Relaxed structures from a DFT study of Sb on Si's site at the Lomer edge dislocation in Si (Fd-3m)

They can include metastable forms and reference structures, such as a clean host or a free molecule. Learned potentials proposed many of the starting structures, and made any amorphous part.

The defect in the dipole's cell (SbSi559, charge -1), relaxed in r2SCAN:
560
Lattice="19.118 -19.3038 -1.9265 19.1181 19.3038 1.9234 0 0 15.3992" pbc="T T T"
Si 19.205 -17.247 0.001
Si 21.222 -15.868 -0.001
Si 17.402 -15.831 0.004
Si 15.895 -11.68 0
Si 19.633 -11.739 0
Si 23.474 -11.737 -0.002
Si 12.126 -11.556 0
Si 25.455 -10.376 -0.001
Si 10.193 -10.292 -0.001
Si 14.051 -10.293 -0.001
Si 17.786 -10.32 0
Si 21.557 -10.348 -0.001
Si 8.278 -6.473 0
Si 12.121 -6.471 -0.001
Si 15.832 -6.308 -0.001
Si 19.534 -6.198 0
Si 23.39 -6.175 0.001
Si 27.321 -6.064 0.011
Si 31.299 -6.064 0.009
Si 10.199 -5.238 -0.001
Si 6.495 -5.024 0
Si 13.904 -5.021 -0.001
Si 17.586 -4.815 -0.001
Si 21.396 -4.809 0
Si 25.277 -4.748 0.006
Si 33.349 -4.741 0.005
Si 9.011 -1.245 -0.001
Si 11.393 -1.243 0
Si 5.419 -0.766 0
Si 14.983 -0.764 -0.001
Si 1.551 -0.709 0.002
Si 18.839 -0.706 0
Si 22.695 -0.667 0.004
Si 35.919 -0.663 0.001
Si 26.588 -0.494 0.04
Si 32.01 -0.499 0.036
Si 29.315 -4.681 0.133
Si 18.853 -18.593 1.924
Si 17.586 -14.479 1.928
Si 21.4 -14.497 1.924
Si 19.538 -13.104 1.926
Si 23.402 -13.139 1.924
Si 15.826 -12.994 1.924
Si 10.196 -9.011 1.924
Si 14.053 -9.008 1.924
Si 17.786 -8.984 1.925
Si 21.555 -8.958 1.924
Si 25.447 -8.946 1.928
Si 29.313 -8.933 1.924
Si 8.264 -7.748 1.925
Si 12.129 -7.746 1.924
Si 15.897 -7.621 1.924
Si 19.632 -7.564 1.925
Si 23.472 -7.573 1.926
Si 27.37 -7.496 1.936
Si 10.201 -3.992 1.924
Si 6.589 -3.722 1.925
Si 13.815 -3.718 1.924
Si 17.399 -3.459 1.924
Si 21.214 -3.439 1.925
Si 25.149 -3.348 1.927
Si 33.47 -3.34 1.927
Si 8.512 -2.478 1.924
Si 11.89 -2.477 1.924
Si 4.992 -2.1 1.925
Si 15.414 -2.096 1.924
Si 19.204 -2.047 1.924
Si 23.05 -2.018 1.926
Si 35.576 -2.018 1.924
Si 27.034 -1.89 1.926
Si 31.576 -1.894 1.926
Si 7.948 1.894 1.925
Si 12.453 1.896 1.924
Si 3.946 2.021 1.926
Si 16.445 2.026 1.925
Si 20.295 2.056 1.925
Si 24.069 2.116 1.939
Si 34.536 2.118 1.936
Si 27.617 2.477 1.922
Si 30.996 2.477 1.923
Si 10.203 3.109 1.924
Si 6.052 3.341 1.925
Si 14.346 3.345 1.924
Si 18.287 3.439 1.924
Si 22.093 3.476 1.93
Si 25.689 3.718 1.923
Si 32.92 3.722 1.923
Si 29.306 3.993 1.923
Si 8.261 7.48 1.925
Si 12.131 7.482 1.924
Si 16.035 7.569 1.924
Si 19.872 7.567 1.924
Si 23.609 7.622 1.924
Si 27.379 7.746 1.923
Si 10.198 8.921 1.925
Si 14.06 8.929 1.925
Si 17.95 8.958 1.924
Si 21.72 8.984 1.923
Si 25.454 9.008 1.923
Si 23.685 12.992 1.923
Si 16.117 13.132 1.926
Si 19.981 13.106 1.924
Si 18.119 14.496 1.925
Si 21.933 14.486 1.924
Si 29.304 -3.106 1.951
Si 19.202 -17.249 3.848
Si 21.22 -15.869 3.848
Si 17.393 -15.84 3.849
Si 15.894 -11.681 3.849
Si 19.634 -11.737 3.849
Si 23.473 -11.739 3.85
Si 12.126 -11.555 3.849
Si 10.193 -10.292 3.849
Si 14.051 -10.293 3.849
Si 17.785 -10.321 3.849
Si 21.558 -10.348 3.849
Si 8.278 -6.472 3.85
Si 12.121 -6.47 3.849
Si 15.833 -6.308 3.849
Si 19.536 -6.196 3.849
Si 23.396 -6.17 3.849
Si 27.344 -6.036 3.85
Si 31.273 -6.035 3.849
Si 10.199 -5.238 3.849
Si 6.494 -5.024 3.849
Si 13.904 -5.021 3.849
Si 17.587 -4.815 3.849
Si 21.4 -4.809 3.849
Si 33.337 -4.741 3.849
Si 9.011 -1.245 3.849
Si 11.394 -1.243 3.849
Si 5.417 -0.767 3.85
Si 14.986 -0.764 3.849
Si 18.847 -0.707 3.849
Si 22.71 -0.668 3.85
Si 35.906 -0.664 3.848
Si 7.553 0.543 3.849
Si 12.852 0.547 3.849
Si 16.79 0.675 3.849
Si 20.656 0.712 3.848
Si 34.1 0.77 3.848
Si 28.114 1.24 3.846
Si 30.496 1.243 3.847
Si 10.2 4.57 3.849
Si 6.177 4.739 3.85
Si 14.217 4.741 3.849
Si 18.104 4.806 3.849
Si 25.602 5.021 3.848
Si 33.014 5.024 3.848
Si 29.309 5.238 3.849
Si 12.159 6.038 3.849
Si 16.109 6.169 3.849
Si 23.673 6.308 3.848
Si 27.386 6.47 3.848
Si 31.23 6.473 3.848
Si 17.954 10.347 3.849
Si 21.725 10.318 3.849
Si 25.458 10.293 3.848
Si 19.88 11.739 3.849
Si 23.614 11.68 3.848
Si 22.123 15.842 3.849
Si 18.297 15.867 3.85
Si 20.314 17.25 3.849
Si 25.453 -10.379 3.852
Si 25.287 -4.745 3.851
Si 29.311 -4.578 3.86
Si 1.545 -0.71 3.85
Si 26.644 -0.54 3.851
Si 31.961 -0.54 3.85
Si 3.61 0.667 3.85
Si 24.514 0.768 3.851
Si 21.909 4.825 3.854
Si 8.239 6.034 3.85
Si 19.963 6.203 3.851
Si 14.064 10.355 3.854
Si 16.037 11.731 3.852
Si 12.141 11.805 3.861
Si 18.853 -18.593 5.773
Si 17.585 -14.48 5.77
Si 21.399 -14.499 5.773
Si 19.537 -13.106 5.772
Si 23.4 -13.141 5.773
Si 15.825 -12.994 5.774
Si 10.196 -9.011 5.774
Si 14.053 -9.008 5.774
Si 17.787 -8.983 5.774
Si 21.557 -8.957 5.774
Si 25.451 -8.938 5.773
Si 29.313 -8.929 5.772
Si 8.263 -7.747 5.774
Si 12.129 -7.746 5.774
Si 15.898 -7.621 5.774
Si 19.633 -7.564 5.774
Si 23.474 -7.57 5.773
Si 27.377 -7.484 5.773
Si 10.201 -3.992 5.774
Si 6.589 -3.722 5.774
Si 13.815 -3.718 5.774
Si 17.4 -3.458 5.773
Si 21.218 -3.438 5.773
Si 25.154 -3.345 5.773
Si 33.463 -3.339 5.772
Si 29.304 -3.107 5.772
Si 8.511 -2.478 5.774
Si 11.89 -2.477 5.774
Si 4.991 -2.1 5.774
Si 15.415 -2.096 5.774
Si 19.207 -2.048 5.773
Si 23.057 -2.019 5.773
Si 35.571 -2.02 5.771
Si 27.045 -1.89 5.773
Si 31.565 -1.895 5.772
Si 7.947 1.894 5.774
Si 12.455 1.895 5.774
Si 3.944 2.02 5.774
Si 16.447 2.026 5.773
Si 20.299 2.053 5.773
Si 24.086 2.101 5.773
Si 34.522 2.104 5.772
Si 27.615 2.475 5.772
Si 30.998 2.476 5.773
Si 10.203 3.108 5.774
Si 6.051 3.34 5.774
Si 14.347 3.344 5.773
Si 18.29 3.437 5.773
Si 22.103 3.465 5.773
Si 25.691 3.717 5.773
Si 32.919 3.722 5.772
Si 29.306 3.988 5.772
Si 8.262 7.48 5.775
Si 12.131 7.483 5.775
Si 16.036 7.568 5.776
Si 19.869 7.57 5.774
Si 23.611 7.621 5.773
Si 27.379 7.746 5.773
Si 10.198 8.923 5.775
Si 14.062 8.926 5.778
Si 17.949 8.96 5.774
Si 21.721 8.983 5.773
Si 25.455 9.008 5.773
Si 23.684 12.993 5.773
Si 16.11 13.136 5.774
Si 19.977 13.108 5.773
Si 18.113 14.496 5.774
Si 21.93 14.486 5.773
Si 19.204 -17.247 7.696
Si 21.222 -15.868 7.698
Si 17.401 -15.832 7.694
Si 15.895 -11.68 7.698
Si 19.632 -11.74 7.698
Si 23.472 -11.739 7.696
Si 12.126 -11.556 7.698
Si 25.453 -10.379 7.694
Si 10.193 -10.293 7.699
Si 14.051 -10.293 7.698
Si 17.786 -10.32 7.698
Si 21.556 -10.349 7.697
Si 8.278 -6.472 7.699
Si 12.121 -6.47 7.699
Si 15.833 -6.308 7.699
Si 19.536 -6.197 7.698
Si 23.396 -6.17 7.697
Si 27.344 -6.036 7.695
Si 31.273 -6.035 7.695
Si 10.199 -5.238 7.699
Si 6.494 -5.024 7.699
Si 13.904 -5.021 7.699
Si 17.587 -4.815 7.698
Si 21.4 -4.809 7.698
Si 25.287 -4.745 7.695
Si 33.337 -4.74 7.695
Si 29.311 -4.578 7.684
Si 9.011 -1.245 7.698
Si 11.394 -1.243 7.699
Si 5.417 -0.767 7.699
Si 14.986 -0.764 7.698
Si 1.544 -0.71 7.699
Si 18.847 -0.707 7.698
Si 22.71 -0.668 7.697
Si 35.907 -0.664 7.694
Si 26.644 -0.54 7.695
Si 31.961 -0.541 7.694
Si 7.553 0.543 7.699
Si 12.852 0.547 7.699
Si 3.609 0.667 7.699
Si 16.79 0.675 7.697
Si 20.656 0.712 7.697
Si 24.514 0.769 7.696
Si 34.1 0.77 7.695
Si 28.113 1.24 7.698
Si 30.496 1.242 7.699
Si 10.2 4.569 7.699
Si 6.177 4.739 7.699
Si 14.218 4.74 7.698
Si 18.106 4.803 7.697
Si 21.91 4.825 7.693
Si 25.603 5.02 7.697
Si 33.014 5.024 7.697
Si 29.309 5.237 7.696
Si 8.24 6.033 7.699
Si 12.159 6.037 7.698
Si 16.111 6.165 7.698
Si 19.963 6.202 7.695
Si 23.673 6.307 7.697
Si 27.386 6.47 7.697
Si 31.23 6.472 7.697
Si 17.952 10.349 7.699
Si 21.723 10.319 7.697
Si 25.458 10.293 7.698
Si 14.057 10.365 7.698
Si 16.034 11.734 7.699
Si 19.878 11.74 7.698
Si 23.613 11.68 7.698
Si 12.132 11.82 7.699
Si 22.121 15.843 7.698
Si 18.294 15.868 7.698
Si 20.312 17.25 7.698
Si 18.861 -18.591 9.622
Si 17.584 -14.481 9.622
Si 21.399 -14.497 9.623
Si 19.537 -13.106 9.623
Si 23.402 -13.139 9.622
Si 15.826 -12.993 9.624
Si 10.196 -9.012 9.624
Si 14.053 -9.009 9.623
Si 17.786 -8.984 9.623
Si 21.555 -8.959 9.622
Si 25.446 -8.947 9.617
Si 29.313 -8.933 9.621
Si 8.264 -7.748 9.624
Si 12.129 -7.746 9.623
Si 15.897 -7.622 9.623
Si 19.632 -7.564 9.622
Si 23.472 -7.573 9.62
Si 27.37 -7.496 9.609
Si 10.201 -3.992 9.624
Si 6.589 -3.722 9.624
Si 13.815 -3.718 9.623
Si 17.399 -3.459 9.623
Si 21.214 -3.439 9.622
Si 25.149 -3.348 9.619
Si 33.47 -3.34 9.617
Si 29.304 -3.106 9.593
Si 8.511 -2.478 9.623
Si 11.89 -2.477 9.624
Si 4.992 -2.1 9.624
Si 15.414 -2.096 9.623
Si 19.204 -2.047 9.622
Si 23.05 -2.018 9.621
Si 35.576 -2.018 9.618
Si 27.033 -1.89 9.62
Si 31.576 -1.894 9.619
Si 7.948 1.894 9.623
Si 12.454 1.896 9.623
Si 3.946 2.021 9.624
Si 16.445 2.026 9.621
Si 20.295 2.055 9.621
Si 24.069 2.116 9.608
Si 34.536 2.117 9.608
Si 27.617 2.477 9.622
Si 30.995 2.477 9.623
Si 10.203 3.108 9.623
Si 6.052 3.341 9.624
Si 14.346 3.345 9.623
Si 18.288 3.438 9.623
Si 22.093 3.476 9.616
Si 25.689 3.717 9.622
Si 32.92 3.722 9.622
Si 29.306 3.993 9.622
Si 8.262 7.48 9.623
Si 12.131 7.482 9.622
Si 16.036 7.567 9.62
Si 19.872 7.566 9.622
Si 23.61 7.621 9.621
Si 27.379 7.745 9.622
Si 10.199 8.923 9.622
Si 14.062 8.926 9.618
Si 17.951 8.957 9.622
Si 21.72 8.983 9.622
Si 25.454 9.008 9.622
Si 23.684 12.993 9.622
Si 16.11 13.137 9.623
Si 19.978 13.108 9.623
Si 18.113 14.496 9.623
Si 21.93 14.486 9.623
Si 29.315 -4.681 11.41
Si 19.204 -17.247 11.548
Si 21.222 -15.867 11.548
Si 17.398 -15.835 11.548
Si 15.895 -11.68 11.549
Si 19.633 -11.739 11.548
Si 23.473 -11.737 11.548
Si 12.126 -11.556 11.549
Si 25.454 -10.376 11.546
Si 10.193 -10.293 11.549
Si 14.051 -10.293 11.549
Si 17.786 -10.32 11.549
Si 21.557 -10.348 11.548
Si 8.278 -6.473 11.549
Si 12.121 -6.471 11.548
Si 15.832 -6.308 11.548
Si 19.534 -6.198 11.547
Si 23.39 -6.175 11.545
Si 27.321 -6.065 11.534
Si 31.299 -6.064 11.534
Si 10.199 -5.238 11.549
Si 6.495 -5.024 11.549
Si 13.904 -5.021 11.548
Si 17.585 -4.815 11.548
Si 21.396 -4.808 11.546
Si 25.277 -4.748 11.54
Si 33.35 -4.741 11.538
Si 9.011 -1.245 11.548
Si 11.393 -1.243 11.548
Si 5.419 -0.767 11.549
Si 14.984 -0.764 11.548
Si 1.551 -0.709 11.548
Si 18.839 -0.706 11.546
Si 22.696 -0.668 11.544
Si 35.919 -0.663 11.541
Si 26.588 -0.494 11.506
Si 32.01 -0.499 11.509
Si 7.554 0.544 11.549
Si 12.851 0.547 11.548
Si 3.613 0.667 11.549
Si 16.786 0.676 11.546
Si 20.648 0.714 11.547
Si 24.48 0.793 11.53
Si 34.13 0.793 11.533
Si 28.111 1.242 11.549
Si 10.2 4.57 11.548
Si 6.177 4.739 11.549
Si 14.218 4.74 11.548
Si 18.104 4.806 11.547
Si 21.912 4.822 11.547
Si 25.601 5.022 11.546
Si 33.015 5.025 11.546
Si 29.309 5.239 11.547
Si 8.239 6.035 11.548
Si 12.159 6.037 11.548
Si 16.108 6.169 11.547
Si 19.964 6.201 11.548
Si 23.672 6.309 11.547
Si 27.386 6.47 11.547
Si 31.23 6.473 11.547
Si 17.954 10.346 11.547
Si 21.725 10.318 11.547
Si 25.458 10.293 11.547
Si 14.064 10.355 11.543
Si 16.037 11.731 11.545
Si 19.88 11.739 11.547
Si 23.614 11.68 11.547
Si 12.141 11.805 11.536
Si 22.123 15.843 11.547
Si 18.297 15.867 11.547
Si 20.314 17.25 11.547
Si 30.498 1.244 11.55
Si 18.861 -18.591 13.475
Si 17.584 -14.481 13.474
Si 21.399 -14.497 13.473
Si 19.537 -13.106 13.473
Si 23.402 -13.139 13.473
Si 15.827 -12.992 13.474
Si 10.196 -9.011 13.474
Si 14.053 -9.008 13.474
Si 17.787 -8.984 13.474
Si 21.556 -8.958 13.473
Si 25.449 -8.941 13.473
Si 29.313 -8.935 13.472
Si 8.263 -7.748 13.474
Si 12.129 -7.746 13.473
Si 15.898 -7.621 13.474
Si 19.633 -7.563 13.473
Si 23.474 -7.571 13.473
Si 27.377 -7.49 13.472
Si 10.202 -3.992 13.474
Si 6.593 -3.723 13.474
Si 13.812 -3.72 13.473
Si 17.389 -3.459 13.473
Si 21.191 -3.441 13.473
Si 25.064 -3.373 13.473
Si 33.548 -3.36 13.471
Sb 29.308 -3.032 13.471
Si 8.514 -2.478 13.473
Si 11.889 -2.476 13.474
Si 4.998 -2.099 13.474
Si 15.408 -2.096 13.473
Si 19.189 -2.043 13.472
Si 23.014 -2.017 13.474
Si 35.617 -2.016 13.47
Si 26.788 -1.771 13.472
Si 31.805 -1.788 13.474
Si 7.948 1.894 13.474
Si 12.453 1.896 13.473
Si 3.945 2.021 13.474
Si 16.446 2.026 13.472
Si 20.295 2.055 13.472
Si 24.079 2.108 13.473
Si 34.529 2.114 13.471
Si 27.614 2.479 13.472
Si 30.998 2.48 13.473
Si 10.203 3.109 13.473
Si 6.052 3.341 13.474
Si 14.347 3.344 13.473
Si 18.287 3.44 13.472
Si 22.098 3.47 13.473
Si 25.688 3.721 13.472
Si 32.921 3.726 13.472
Si 29.306 3.992 13.472
Si 8.261 7.48 13.473
Si 12.131 7.482 13.473
Si 16.035 7.569 13.473
Si 19.871 7.567 13.473
Si 23.609 7.622 13.472
Si 27.379 7.746 13.472
Si 10.198 8.922 13.472
Si 14.06 8.928 13.472
Si 17.95 8.959 13.473
Si 21.72 8.983 13.472
Si 25.454 9.008 13.472
Si 23.685 12.992 13.472
Si 16.117 13.131 13.47
Si 19.981 13.106 13.472
Si 18.119 14.496 13.471
Si 21.933 14.486 13.472
Si 7.554 0.544 15.399
Si 12.85 0.547 15.398
Si 3.613 0.668 15.4
Si 16.786 0.676 15.399
Si 20.647 0.715 15.398
Si 24.479 0.793 15.416
Si 34.131 0.794 15.411
Si 28.11 1.242 15.394
Si 30.498 1.244 15.395
Si 10.2 4.57 15.399
Si 6.177 4.739 15.399
Si 14.218 4.74 15.398
Si 18.104 4.806 15.398
Si 21.912 4.823 15.399
Si 25.601 5.021 15.398
Si 33.015 5.025 15.398
Si 29.309 5.239 15.397
Si 8.239 6.035 15.399
Si 12.159 6.037 15.398
Si 16.109 6.169 15.398
Si 19.964 6.201 15.398
Si 23.672 6.309 15.398
Si 27.386 6.47 15.398
Si 31.23 6.473 15.397
Si 17.953 10.347 15.398
Si 21.723 10.319 15.397
Si 25.457 10.293 15.398
Si 14.059 10.361 15.398
Si 16.035 11.733 15.398
Si 19.878 11.74 15.398
Si 23.614 11.68 15.397
Si 12.133 11.811 15.398
Si 22.133 15.841 15.398
Si 18.325 15.863 15.398
Si 20.33 17.251 15.398
